Relaxed structures from a DFT study of Sn on C's site at the perfect 60° dislocation in C (Fd-3m)

They can include metastable forms and reference structures, such as a clean host or a free molecule. Learned potentials proposed many of the starting structures, and made any amorphous part.

The defect in the perfect supercell (C575Sn), relaxed in r2SCAN:
576
Lattice="13.0796 -12.3316 0 13.0796 12.3316 0 0 0 10.0687" pbc="T T T"
C 13.081 -10.787 0.001
C 14.531 -10.278 0.001
C 10.173 -8.727 0.001
C 14.527 -8.738 0.001
C 11.625 -8.216 0.001
C 15.976 -8.229 0.002
C 7.266 -6.675 0
C 11.623 -6.677 0.001
C 15.97 -6.688 0.004
C 8.719 -6.162 0
C 13.074 -6.165 0.001
C 17.414 -6.181 0.008
C 8.719 -4.623 0
C 13.071 -4.624 0.001
C 17.377 -4.626 0.032
C 5.815 -4.109 0
C 10.17 -4.11 0
C 14.519 -4.111 0.003
C 18.803 -4.128 0.022
C 5.814 -2.569 0
C 10.171 -2.57 0
C 14.525 -2.569 0.001
C 18.875 -2.557 -0.001
C 23.262 -2.557 0.012
C 2.909 -2.055 0
C 7.267 -2.056 0
C 11.624 -2.057 0
C 15.977 -2.053 0.002
C 20.332 -1.965 0.022
C 2.908 -0.515 0
C 7.267 -0.516 0
C 11.626 -0.518 0
C 15.982 -0.511 0.001
C 20.326 -0.454 0.032
C 24.713 -0.504 0.002
C 0.004 0.003 0.002
C 4.36 -0.003 0
C 8.72 -0.003 0
C 13.079 -0.002 0
C 17.434 0.007 0.002
C 21.804 0.029 0.008
C 4.357 1.536 0.001
C 8.721 1.536 0
C 13.081 1.538 0
C 17.437 1.548 0.001
C 21.801 1.56 0.004
C 5.811 2.048 0.002
C 10.177 2.046 0
C 14.534 2.054 0
C 18.889 2.069 0.003
C 23.256 2.068 0.002
C 5.806 3.585 0.002
C 10.18 3.583 0.003
C 14.536 3.595 0
C 18.891 3.606 0.001
C 7.264 4.1 0.003
C 11.634 4.102 0.001
C 15.988 4.112 0
C 20.345 4.118 0.001
C 7.259 5.638 0.012
C 11.639 5.643 0.004
C 15.991 5.653 0
C 13.09 6.162 0.001
C 17.442 6.169 0
C 13.095 7.705 0.003
C 17.443 7.709 0
C 14.543 8.221 0
C 14.538 9.763 0
C 11.634 10.281 0.003
C 8.758 6.108 0.059
C 10.24 8.204 0.059
C 8.885 7.59 0.269
C 12.353 -10.273 1.26
C 12.351 -8.733 1.26
C 16.708 -8.74 1.26
C 9.445 -8.214 1.26
C 13.801 -8.222 1.26
C 9.445 -6.676 1.259
C 13.798 -6.681 1.261
C 18.155 -6.688 1.262
C 6.54 -6.162 1.259
C 10.896 -6.164 1.259
C 15.246 -6.169 1.262
C 6.541 -4.622 1.258
C 10.895 -4.623 1.259
C 15.235 -4.625 1.268
C 19.61 -4.637 1.267
C 7.993 -4.109 1.258
C 12.346 -4.111 1.26
C 16.675 -4.113 1.274
C 21.097 -4.128 1.331
C 3.637 -2.569 1.258
C 7.993 -2.569 1.258
C 12.349 -2.571 1.259
C 16.7 -2.567 1.263
C 21.081 -2.556 1.267
C 5.088 -2.055 1.259
C 9.445 -2.057 1.258
C 13.801 -2.056 1.259
C 18.158 -2.049 1.261
C 22.533 -2.046 1.265
C 0.731 -0.512 1.26
C 5.087 -0.516 1.259
C 9.447 -0.517 1.258
C 13.804 -0.515 1.259
C 18.16 -0.503 1.263
C 22.529 -0.501 1.262
C 2.182 0 1.259
C 6.54 -0.004 1.259
C 10.901 -0.006 1.258
C 15.257 0.001 1.259
C 19.609 0.037 1.274
C 23.983 0.007 1.261
C 2.179 1.54 1.259
C 6.539 1.535 1.26
C 10.903 1.533 1.259
C 15.259 1.542 1.259
C 23.981 1.548 1.26
C 19.612 1.565 1.268
C 7.993 2.046 1.26
C 12.356 2.05 1.259
C 3.631 2.052 1.26
C 16.712 2.059 1.259
C 21.071 2.07 1.262
C 7.995 3.583 1.263
C 12.359 3.59 1.26
C 16.714 3.6 1.259
C 21.072 3.606 1.26
C 5.081 4.103 1.261
C 9.461 4.076 1.276
C 13.812 4.107 1.259
C 18.166 4.117 1.259
C 9.469 5.593 1.288
C 13.815 5.649 1.26
C 18.168 5.657 1.259
C 10.923 6.149 1.27
C 6.533 6.155 1.265
C 15.266 6.166 1.259
C 10.962 7.705 1.288
C 15.269 7.707 1.259
C 12.39 8.219 1.277
C 16.718 8.222 1.258
C 12.366 9.765 1.263
C 13.814 10.279 1.26
C 13.08 -10.788 2.518
C 14.532 -10.277 2.518
C 10.172 -8.73 2.518
C 14.53 -8.736 2.518
C 11.624 -8.219 2.518
C 15.982 -8.224 2.518
C 7.266 -6.674 2.518
C 11.622 -6.678 2.518
C 15.978 -6.683 2.519
C 8.718 -6.162 2.517
C 13.072 -6.166 2.518
C 17.431 -6.17 2.519
C 8.718 -4.623 2.517
C 13.069 -4.625 2.52
C 17.426 -4.627 2.52
C 5.816 -4.109 2.517
C 10.169 -4.11 2.517
C 14.517 -4.112 2.521
C 18.886 -4.113 2.519
C 5.815 -2.569 2.517
C 10.171 -2.57 2.517
C 14.526 -2.569 2.519
C 18.89 -2.568 2.516
C 23.262 -2.565 2.522
C 2.912 -2.054 2.518
C 7.267 -2.056 2.517
C 11.624 -2.058 2.517
C 15.979 -2.053 2.519
C 20.346 -2.048 2.519
C 2.909 -0.514 2.518
C 7.267 -0.517 2.517
C 11.626 -0.519 2.517
C 15.982 -0.511 2.519
C 20.343 -0.5 2.52
C 24.71 -0.51 2.518
C 0.003 0.002 2.518
C 4.361 -0.001 2.518
C 8.72 -0.005 2.518
C 13.079 -0.003 2.517
C 17.434 0.005 2.519
C 21.8 0.009 2.519
C 4.359 1.539 2.518
C 8.722 1.533 2.518
C 13.082 1.537 2.517
C 17.437 1.548 2.519
C 21.799 1.551 2.519
C 10.179 2.039 2.521
C 5.813 2.05 2.518
C 14.534 2.054 2.517
C 18.889 2.071 2.521
C 23.253 2.061 2.518
C 5.811 3.59 2.518
C 10.183 3.572 2.525
C 14.537 3.595 2.517
C 18.89 3.607 2.52
C 7.266 4.101 2.519
C 11.636 4.098 2.521
C 15.989 4.112 2.517
C 20.345 4.119 2.518
C 7.266 5.642 2.522
C 11.642 5.641 2.522
C 15.992 5.653 2.517
C 8.726 6.147 2.53
C 13.094 6.161 2.521
C 17.443 6.17 2.517
C 13.107 7.706 2.525
C 17.445 7.71 2.517
C 10.192 8.221 2.53
C 14.55 8.221 2.522
C 14.542 9.764 2.518
C 11.635 10.28 2.519
C 8.723 7.705 2.561
C 12.353 -10.274 3.776
C 12.351 -8.733 3.776
C 16.71 -8.738 3.776
C 9.445 -8.216 3.776
C 13.803 -8.222 3.776
C 9.444 -6.676 3.776
C 13.8 -6.681 3.776
C 18.161 -6.684 3.776
C 6.54 -6.161 3.776
C 10.895 -6.164 3.776
C 15.252 -6.168 3.776
C 6.541 -4.622 3.776
C 10.894 -4.624 3.776
C 15.249 -4.626 3.776
C 19.616 -4.628 3.776
C 7.993 -4.109 3.776
C 12.343 -4.111 3.776
C 16.703 -4.112 3.776
C 21.078 -4.114 3.776
C 3.639 -2.568 3.776
C 7.993 -2.57 3.776
C 12.348 -2.571 3.776
C 16.708 -2.568 3.776
C 21.075 -2.565 3.776
C 5.089 -2.055 3.776
C 9.445 -2.058 3.776
C 13.801 -2.056 3.776
C 18.163 -2.054 3.776
C 22.53 -2.05 3.776
C 0.731 -0.512 3.776
C 5.088 -0.515 3.776
C 9.447 -0.519 3.776
C 13.804 -0.515 3.776
C 18.163 -0.51 3.776
C 22.527 -0.507 3.776
C 2.182 0 3.776
C 6.54 -0.003 3.776
C 10.902 -0.009 3.776
C 15.256 0.001 3.776
C 19.617 0.009 3.776
C 23.982 0.004 3.776
C 2.18 1.541 3.776
C 6.54 1.536 3.776
C 10.905 1.526 3.776
C 15.259 1.542 3.776
C 23.98 1.546 3.776
C 19.617 1.552 3.776
C 7.994 2.047 3.776
C 12.358 2.047 3.776
C 3.633 2.053 3.776
C 16.711 2.06 3.776
C 21.072 2.064 3.776
C 7.995 3.586 3.776
C 12.362 3.587 3.776
C 16.714 3.601 3.776
C 21.071 3.604 3.776
C 5.084 4.106 3.776
C 9.454 4.093 3.776
C 13.814 4.106 3.776
C 18.165 4.12 3.776
C 9.454 5.635 3.776
C 13.819 5.648 3.776
C 18.167 5.658 3.776
C 6.537 6.159 3.776
C 10.911 6.158 3.776
C 15.269 6.165 3.776
C 10.918 7.706 3.776
C 15.275 7.708 3.776
C 12.372 8.22 3.776
C 16.722 8.222 3.776
C 12.363 9.764 3.776
C 13.814 10.278 3.776
C 13.08 -10.788 5.034
C 14.532 -10.277 5.034
C 10.172 -8.73 5.034
C 14.53 -8.736 5.034
C 11.624 -8.219 5.034
C 15.982 -8.224 5.034
C 7.266 -6.674 5.034
C 11.622 -6.678 5.034
C 15.978 -6.683 5.033
C 8.718 -6.162 5.034
C 13.072 -6.166 5.033
C 17.431 -6.17 5.032
C 8.718 -4.623 5.034
C 13.069 -4.625 5.032
C 17.426 -4.627 5.031
C 5.816 -4.109 5.035
C 10.169 -4.11 5.035
C 14.517 -4.112 5.03
C 18.886 -4.113 5.033
C 5.815 -2.569 5.035
C 10.171 -2.57 5.035
C 14.526 -2.569 5.033
C 18.89 -2.568 5.035
C 23.262 -2.565 5.03
C 2.912 -2.054 5.034
C 7.267 -2.056 5.034
C 11.624 -2.058 5.035
C 15.979 -2.053 5.032
C 20.346 -2.048 5.033
C 2.909 -0.514 5.034
C 7.267 -0.517 5.034
C 11.626 -0.519 5.035
C 15.982 -0.511 5.033
C 20.343 -0.5 5.031
C 24.71 -0.51 5.033
C 0.003 0.002 5.034
C 4.361 -0.001 5.034
C 8.72 -0.005 5.034
C 13.079 -0.003 5.035
C 17.434 0.005 5.032
C 21.8 0.009 5.032
C 4.359 1.539 5.034
C 8.722 1.533 5.033
C 13.082 1.537 5.035
C 17.437 1.548 5.033
C 21.799 1.551 5.033
C 10.179 2.039 5.03
C 5.813 2.05 5.034
C 14.534 2.054 5.035
C 18.889 2.071 5.03
C 23.253 2.061 5.034
C 5.811 3.59 5.033
C 10.183 3.572 5.027
C 14.537 3.595 5.035
C 18.89 3.607 5.032
C 7.266 4.101 5.032
C 11.636 4.098 5.031
C 15.989 4.112 5.035
C 20.345 4.119 5.033
C 7.266 5.642 5.03
C 11.642 5.641 5.029
C 15.992 5.653 5.035
C 8.726 6.147 5.021
C 13.094 6.161 5.031
C 17.443 6.17 5.035
C 8.723 7.705 4.99
C 13.107 7.706 5.027
C 17.445 7.71 5.035
C 10.192 8.221 5.021
C 14.55 8.221 5.03
C 14.542 9.764 5.033
C 11.635 10.28 5.032
C 21.097 -4.128 6.221
C 12.353 -10.273 6.292
C 12.351 -8.733 6.292
C 16.708 -8.74 6.292
C 9.445 -8.214 6.292
C 13.801 -8.222 6.292
C 9.445 -6.676 6.292
C 13.798 -6.681 6.291
C 18.155 -6.688 6.289
C 6.54 -6.162 6.293
C 10.896 -6.164 6.293
C 15.246 -6.169 6.289
C 6.541 -4.622 6.293
C 10.895 -4.623 6.293
C 15.235 -4.625 6.283
C 19.61 -4.637 6.285
C 7.993 -4.109 6.293
C 12.346 -4.111 6.292
C 16.675 -4.113 6.278
C 3.637 -2.569 6.293
C 7.993 -2.569 6.293
C 12.349 -2.571 6.293
C 16.7 -2.567 6.289
C 21.081 -2.556 6.285
C 5.088 -2.055 6.293
C 9.445 -2.057 6.293
C 13.801 -2.056 6.292
C 18.158 -2.049 6.291
C 22.533 -2.046 6.287
C 0.731 -0.512 6.292
C 5.087 -0.516 6.293
C 9.447 -0.517 6.293
C 13.804 -0.515 6.293
C 18.16 -0.503 6.289
C 22.529 -0.501 6.289
C 2.182 0 6.292
C 6.54 -0.004 6.293
C 10.901 -0.006 6.293
C 15.257 0.001 6.292
C 19.609 0.037 6.278
C 23.983 0.007 6.291
C 2.179 1.54 6.292
C 6.539 1.535 6.292
C 10.903 1.533 6.292
C 15.259 1.542 6.293
C 23.981 1.548 6.292
C 19.612 1.565 6.283
C 7.993 2.046 6.292
C 12.356 2.05 6.293
C 3.631 2.052 6.292
C 16.712 2.059 6.292
C 21.071 2.07 6.289
C 7.995 3.583 6.288
C 12.359 3.59 6.292
C 16.714 3.6 6.293
C 21.072 3.606 6.291
C 5.081 4.103 6.291
C 9.461 4.076 6.275
C 13.812 4.107 6.293
C 18.166 4.117 6.292
C 9.469 5.593 6.264
C 13.815 5.649 6.292
C 18.168 5.657 6.293
C 10.923 6.149 6.281
C 6.533 6.155 6.287
C 15.266 6.166 6.293
C 10.962 7.705 6.264
C 15.269 7.707 6.292
C 12.39 8.219 6.275
C 16.718 8.222 6.293
C 12.366 9.765 6.288
C 13.814 10.279 6.291
C 8.885 7.59 7.283
C 15.976 -8.229 7.55
C 15.97 -6.688 7.548
C 17.414 -6.181 7.543
C 17.377 -4.626 7.52
C 14.519 -4.111 7.549
C 18.803 -4.128 7.53
C 23.262 -2.557 7.54
C 20.332 -1.965 7.53
C 20.326 -0.454 7.52
C 24.713 -0.504 7.55
C 21.804 0.029 7.543
C 21.801 1.56 7.548
C 18.889 2.069 7.549
C 10.18 3.583 7.548
C 7.264 4.1 7.549
C 7.259 5.638 7.54
C 11.639 5.643 7.548
C 8.758 6.108 7.493
C 13.095 7.705 7.548
C 10.24 8.204 7.493
C 11.634 10.281 7.549
C 13.081 -10.787 7.551
C 14.531 -10.278 7.551
C 10.173 -8.727 7.55
C 14.527 -8.738 7.55
C 11.625 -8.216 7.551
C 7.266 -6.675 7.551
C 11.623 -6.677 7.551
C 8.719 -6.162 7.551
C 13.074 -6.165 7.551
C 8.719 -4.623 7.552
C 13.071 -4.624 7.551
C 5.815 -4.109 7.552
C 10.17 -4.11 7.551
C 5.814 -2.569 7.552
C 10.171 -2.57 7.552
C 14.525 -2.569 7.551
C 18.875 -2.557 7.553
C 2.909 -2.055 7.551
C 7.267 -2.056 7.552
C 11.624 -2.057 7.551
C 15.977 -2.053 7.55
C 2.908 -0.515 7.551
C 7.267 -0.516 7.552
C 11.626 -0.518 7.552
C 15.982 -0.511 7.551
C 0.004 0.003 7.55
C 4.36 -0.003 7.551
C 8.72 -0.003 7.552
C 13.079 -0.002 7.551
C 17.434 0.007 7.55
C 4.357 1.536 7.551
C 8.721 1.536 7.551
C 13.081 1.538 7.551
C 17.437 1.548 7.551
C 5.811 2.048 7.55
C 10.177 2.046 7.551
C 14.534 2.054 7.551
C 23.256 2.068 7.55
C 5.806 3.585 7.55
C 14.536 3.595 7.551
C 18.891 3.606 7.551
C 11.634 4.102 7.55
C 15.988 4.112 7.551
C 20.345 4.118 7.551
C 15.991 5.653 7.551
C 13.09 6.162 7.55
C 17.442 6.169 7.552
C 17.443 7.709 7.552
C 14.543 8.221 7.551
C 14.538 9.763 7.551
C 12.358 -10.265 8.81
C 16.698 -8.754 8.81
C 12.354 -8.729 8.81
C 9.446 -8.215 8.81
C 13.803 -8.22 8.81
C 9.445 -6.676 8.81
C 13.8 -6.68 8.81
C 18.124 -6.736 8.81
C 6.54 -6.162 8.81
C 10.897 -6.164 8.81
C 15.249 -6.169 8.81
C 19.546 -6.222 8.81
C 19.294 -4.74 8.81
C 6.541 -4.622 8.81
C 10.896 -4.623 8.81
C 15.241 -4.625 8.81
C 7.993 -4.109 8.81
C 12.347 -4.111 8.81
C 16.682 -4.11 8.81
Sn 21.068 -4.107 8.81
C 3.636 -2.569 8.81
C 7.993 -2.569 8.81
C 12.349 -2.57 8.81
C 16.699 -2.566 8.81
C 21.073 -2.224 8.81
C 5.088 -2.055 8.81
C 9.445 -2.057 8.81
C 13.801 -2.056 8.81
C 18.153 -2.046 8.81
C 22.554 -1.967 8.81
C 0.728 -0.514 8.81
C 5.087 -0.515 8.81
C 9.447 -0.517 8.81
C 13.804 -0.515 8.81
C 18.159 -0.502 8.81
C 22.564 -0.455 8.81
C 2.179 -0.003 8.81
C 6.54 -0.003 8.81
C 10.9 -0.005 8.81
C 15.257 0.001 8.81
C 19.608 0.029 8.81
C 23.999 0.035 8.81
C 2.176 1.536 8.81
C 6.539 1.537 8.81
C 10.902 1.534 8.81
C 15.259 1.542 8.81
C 19.614 1.56 8.81
C 23.991 1.563 8.81
C 3.625 2.044 8.81
C 7.994 2.051 8.81
C 12.356 2.05 8.81
C 16.712 2.06 8.81
C 21.072 2.068 8.81
C 7.994 3.592 8.81
C 12.358 3.591 8.81
C 16.713 3.6 8.81
C 21.072 3.606 8.81
C 5.061 4.079 8.81
C 9.453 4.099 8.81
C 13.811 4.108 8.81
C 18.166 4.117 8.81
C 9.465 5.637 8.81
C 13.814 5.65 8.81
C 18.167 5.656 8.81
C 10.914 6.155 8.81
C 15.265 6.166 8.81
C 10.92 7.695 8.81
C 15.267 7.708 8.81
C 12.365 8.218 8.81
C 16.718 8.222 8.81
C 12.357 9.763 8.81
C 13.809 10.276 8.81
